Relaxed structures: Fm-3m LuS(100) on Pmc21 AlGaN2(100) [wurtzite (11-20)]

2 cells of LuS(100) on 1 of AlGaN2(100), with [010] along [001]; the film is strained by +1.8% and −4.7% in the plane and +0.4% along its normal. The learned potential PET-MAD placed the film on the substrate, for up to three pairs of terminations. DFT then relaxed up to 6 Å on each side of the interface, with the rest of the substrate held and the rest of the film rigid, and the same atoms of each slab alone.

The strained slab of Fm-3m LuS(100) alone (10 Lu and 10 S atoms), relaxed in r2SCAN+rVV10:
20
Lattice="5.0877 0 0 0 5.4351 0 0 0 25.6" pbc="T T F"
S 0.407 1.362 7.244
S 2.951 4.08 7.244
Lu 2.951 1.362 7.64
Lu 0.407 4.08 7.64
Lu 0.405 1.364 10.041
Lu 2.949 4.081 10.041
S 2.949 1.364 10.191
S 0.405 4.081 10.191
S 0.404 1.365 12.802
Lu 2.948 1.365 12.802
Lu 0.404 4.082 12.802
S 2.948 4.082 12.802
S 2.947 1.364 15.438
S 0.404 4.082 15.438
Lu 0.404 1.364 15.512
Lu 2.948 4.081 15.512
Lu 2.948 1.363 18.001
Lu 0.404 4.08 18.001
S 0.405 1.364 18.366
S 2.949 4.081 18.366

The interface (12 Al, 12 Ga, 10 Lu, 24 N and 10 S atoms), relaxed in r2SCAN+rVV10:
68
Lattice="5.0877 0 0 0 5.4351 0 0 0 44.8" pbc="T T F"
N 3.234 1.844 7.176
N 0.689 3.591 7.176
Al 4.994 1.993 7.388
Al 2.449 3.441 7.391
N 0.597 0.937 8.744
Ga 2.554 0.9 8.693
Ga 0.01 4.534 8.694
N 3.14 4.497 8.746
Al 0.003 1.819 10.335
N 3.195 1.841 10.31
N 0.65 3.593 10.31
Al 2.546 3.615 10.336
N 0.588 0.94 11.888
Ga 2.547 0.913 11.884
Ga 0.003 4.521 11.884
N 3.132 4.494 11.888
Al 0 1.816 13.453
N 3.199 1.854 13.453
N 0.655 3.581 13.453
Al 2.544 3.619 13.453
N 0.58 0.944 15.024
Ga 2.542 0.915 15.024
N 3.124 4.491 15.024
Ga 5.086 4.52 15.024
Al 0 1.816 16.595
N 3.199 1.854 16.595
N 0.655 3.581 16.595
Al 2.544 3.619 16.595
N 0.58 0.944 18.165
Ga 2.542 0.915 18.165
N 3.124 4.491 18.165
Ga 5.086 4.52 18.165
N 3.19 1.849 19.738
Al 5.081 1.817 19.736
N 0.646 3.586 19.738
Al 2.538 3.618 19.736
Ga 2.527 0.907 21.297
N 0.569 0.951 21.309
N 3.113 4.485 21.309
Ga 5.07 4.529 21.297
N 3.188 1.849 22.879
Al 5.073 1.831 22.898
N 0.644 3.587 22.879
Al 2.529 3.605 22.898
Ga 2.468 0.824 24.328
Ga 5.012 4.613 24.328
N 0.58 0.962 24.421
N 3.124 4.474 24.421
S 3.067 1.444 26.581
S 0.523 3.996 26.581
Lu 0.506 1.309 26.737
Lu 3.05 4.13 26.738
Lu 3.017 1.353 29.336
Lu 0.473 4.097 29.336
S 0.475 1.38 29.392
S 3.019 4.07 29.393
Lu 0.486 1.371 32.037
S 3.03 1.371 32.037
S 0.486 4.089 32.037
Lu 3.03 4.089 32.037
S 0.486 1.371 34.672
Lu 3.03 1.371 34.747
Lu 0.486 4.088 34.747
S 3.03 4.089 34.672
Lu 0.487 1.369 37.235
Lu 3.031 4.087 37.235
S 3.031 1.37 37.6
S 0.487 4.088 37.6
